Relaxed surfaces of AlPO4 (Cmcm)

Miller indices refer to the conventional cell with roughly a = 5.1 Å, b = 7.5 Å, c = 5.9 Å. A slab's termination, or an adsorbate's site, needn't be the most stable one. Unless it was free, the lattice is the bulk crystal's, which may come from another functional.

A (112) slab (10 Al, 40 O and 10 P atoms), relaxed in r2SCAN+rVV10:
60
Lattice="4.5512 0 0 -1.1744 10.3416 0 0 0 25.2041" pbc="T T F"
O 3.289 3.32 6.576
O 0.321 1.228 6.743
O -0.646 8.523 7.147
O 3.182 6.066 7.159
P -0.132 2.608 7.31
O 0.943 3.685 7.41
Al 2.432 4.534 7.614
Al -1.092 10.109 7.757
P -0.706 7.202 7.965
O 1.804 9.847 8.345
O 0.71 6.784 8.357
O 3.846 2.238 8.676
O 3.061 7.512 9.234
O 0.876 0.11 9.409
O 2.333 4.891 9.491
P 1.188 10.012 9.736
O 1.482 2.602 9.885
Al 1.58 6.878 9.967
Al -0.044 1.731 10.269
O 3.053 0.694 10.582
P 2.199 3.733 10.555
O 1.142 8.702 10.572
O 0.185 6.191 10.867
O 3.653 3.322 10.967
O 1.482 4.178 11.797
O 2.588 7.012 11.861
O 0.535 1.582 12.115
P -0.501 6.555 12.16
O 3.161 9.562 12.282
Al 0 3.433 12.602
Al 1.688 8.603 12.602
O 0.215 7.645 12.922
P 0.501 0.31 13.044
O -0.535 5.283 13.089
O 0.789 10.195 13.343
O 3.069 2.687 13.407
O 0.898 3.543 14.237
O 4.366 0.674 14.337
P 2.353 3.133 14.649
O 1.498 6.171 14.622
O 2.235 8.505 14.632
Al 0.044 5.134 14.936
Al 1.797 10.329 15.237
O 3.069 4.263 15.319
P 2.189 7.194 15.469
O 2.219 1.975 15.713
O 3.675 6.755 15.795
O 0.316 9.695 15.97
O 0.705 4.628 16.528
O 3.841 0.082 16.847
O 1.573 7.36 16.859
P -0.469 10.005 17.239
Al -0.082 7.098 17.447
Al 2.12 2.332 17.59
O 3.608 3.181 17.794
P 0.132 4.257 17.894
O 1.369 0.799 18.045
O -0.528 8.684 18.057
O -0.321 5.637 18.462
O 1.263 3.545 18.629

A (001) slab (8 Al, 32 O and 8 P atoms), relaxed in r2SCAN+rVV10 with the first 18 atoms held:
48
Lattice="4.5512 0 0 -1.1744 8.4528 0 0 0 25.8362" pbc="T T F"
O 4.018 1.183 11.429
P 4.066 2.754 11.429
O 2.589 3.292 11.429
O 1.155 5.409 11.429
P 1.203 6.98 11.429
O -0.274 7.519 11.429
O 0.205 3.221 12.682
O 1.893 7.448 12.682
Al 0 0 12.918
Al 1.688 4.226 12.918
O 1.484 1.005 13.154
O 3.172 5.231 13.154
O 3.65 0.934 14.408
P 2.174 1.473 14.408
O 2.221 3.043 14.408
O 0.787 5.16 14.408
P -0.689 5.699 14.408
O -0.641 7.27 14.408
O 1.071 0.608 6.677
O 2.844 6.32 6.721
Al 3.174 7.999 7.189
O 1.858 2.772 7.786
O 0.057 4.832 7.83
O 3.212 0.659 7.85
P 1.801 1.264 7.888
P 3.418 5.722 8.058
O -0.697 7.12 8.664
Al 1.138 3.936 8.949
O 2.426 5.097 8.986
O 1.114 0.936 9.197
O 0.113 3.17 10.082
Al -1.152 8.353 10.114
O 1.824 7.55 10.152
Al 1.666 4.326 15.722
O 3.241 5.129 15.684
O 1.575 1.056 15.754
O 0.575 3.29 16.639
O 2.639 7.582 16.85
Al 0.551 0.291 16.887
O 1.211 5.559 17.172
P 1.647 6.957 17.779
P -0.112 2.963 17.949
O 3.028 3.568 17.986
O 0.457 7.847 18.006
O -0.169 1.455 18.05
Al 1.891 4.681 18.647
O 2.221 6.359 19.115
O 0.618 3.618 19.159

A (112) slab (16 Al, 64 O and 16 P atoms), relaxed in r2SCAN+rVV10 with the first 34 atoms held:
96
Lattice="4.5512 0 0 -1.1744 10.3416 0 0 0 32.509" pbc="T T F"
P 0.486 0.324 12.971
O 0.205 7.646 12.988
O -0.533 5.258 13.138
O 0.787 10.225 13.281
O 3.067 2.747 13.374
O 4.347 0.663 14.265
O 0.901 3.527 14.358
O 2.221 8.495 14.501
P 2.377 3.087 14.668
O 1.484 6.107 14.651
Al 0 5.149 15.037
Al 1.688 10.32 15.037
O 3.067 4.191 15.423
P 2.174 7.211 15.406
O 2.33 1.803 15.573
O 3.65 6.771 15.716
O 0.205 9.634 15.809
O 1.484 7.551 16.7
O 3.764 0.073 16.793
O 0.533 5.04 16.936
O -0.205 2.652 17.086
P -0.486 9.974 17.103
Al 2.863 1.694 17.472
Al 0 6.865 17.472
P 0.486 3.756 17.841
O 1.379 0.737 17.858
O -0.533 8.69 18.008
O 1.962 3.316 18.151
O 3.067 6.18 18.244
O -0.205 4.096 19.135
O 0.901 6.96 19.228
O 3.396 1.586 19.371
P 2.377 6.52 19.538
O 1.484 9.539 19.521
O 3.296 3.342 6.57
O 0.314 1.236 6.753
O 3.177 6.077 7.181
O -0.646 8.529 7.168
P -0.132 2.623 7.308
O 0.951 3.691 7.411
Al 2.434 4.542 7.628
Al -1.094 10.116 7.771
P -0.711 7.211 7.99
O 0.702 6.786 8.383
O 1.803 9.85 8.357
O 3.837 2.27 8.674
O 3.057 7.521 9.259
O 0.875 0.126 9.416
O 2.315 4.923 9.516
P 1.186 10.023 9.747
O 1.48 2.636 9.89
Al 1.58 6.862 9.985
Al -0.053 1.77 10.264
O 3.047 0.721 10.577
P 2.198 3.756 10.577
O 1.141 8.711 10.588
O 0.192 6.202 10.918
O 3.657 3.359 10.97
O 1.487 4.189 11.829
O 2.59 6.993 11.895
O 0.533 1.615 12.087
P -0.496 6.547 12.218
O 3.171 9.567 12.203
Al 0.011 3.469 12.634
Al 1.703 8.576 12.58
Al 2.852 3.374 19.875
Al -0.015 8.609 19.929
P 3.359 0.296 20.291
O 3.068 7.618 20.306
O 2.33 5.229 20.422
O -0.902 10.192 20.614
O 1.376 2.655 20.68
O 3.757 3.485 21.539
O 2.67 0.642 21.591
P 0.665 3.088 21.932
O -0.184 6.122 21.932
O 0.548 8.474 21.921
Al 2.916 5.074 22.245
Al 0.108 10.323 22.524
O 1.382 4.208 22.619
P 0.503 7.162 22.762
O 0.548 1.921 22.993
O 1.988 6.717 23.093
O 3.183 9.664 23.25
O 3.577 4.573 23.835
O 2.16 0.058 24.126
O -0.114 7.335 24.152
P 2.399 9.974 24.519
Al 2.782 7.069 24.738
Al 0.429 2.302 24.881
O 1.912 3.153 25.098
P 2.995 4.221 25.201
O 4.237 0.766 25.328
O 2.334 8.656 25.341
O 2.549 5.607 25.756
O 4.118 3.501 25.939
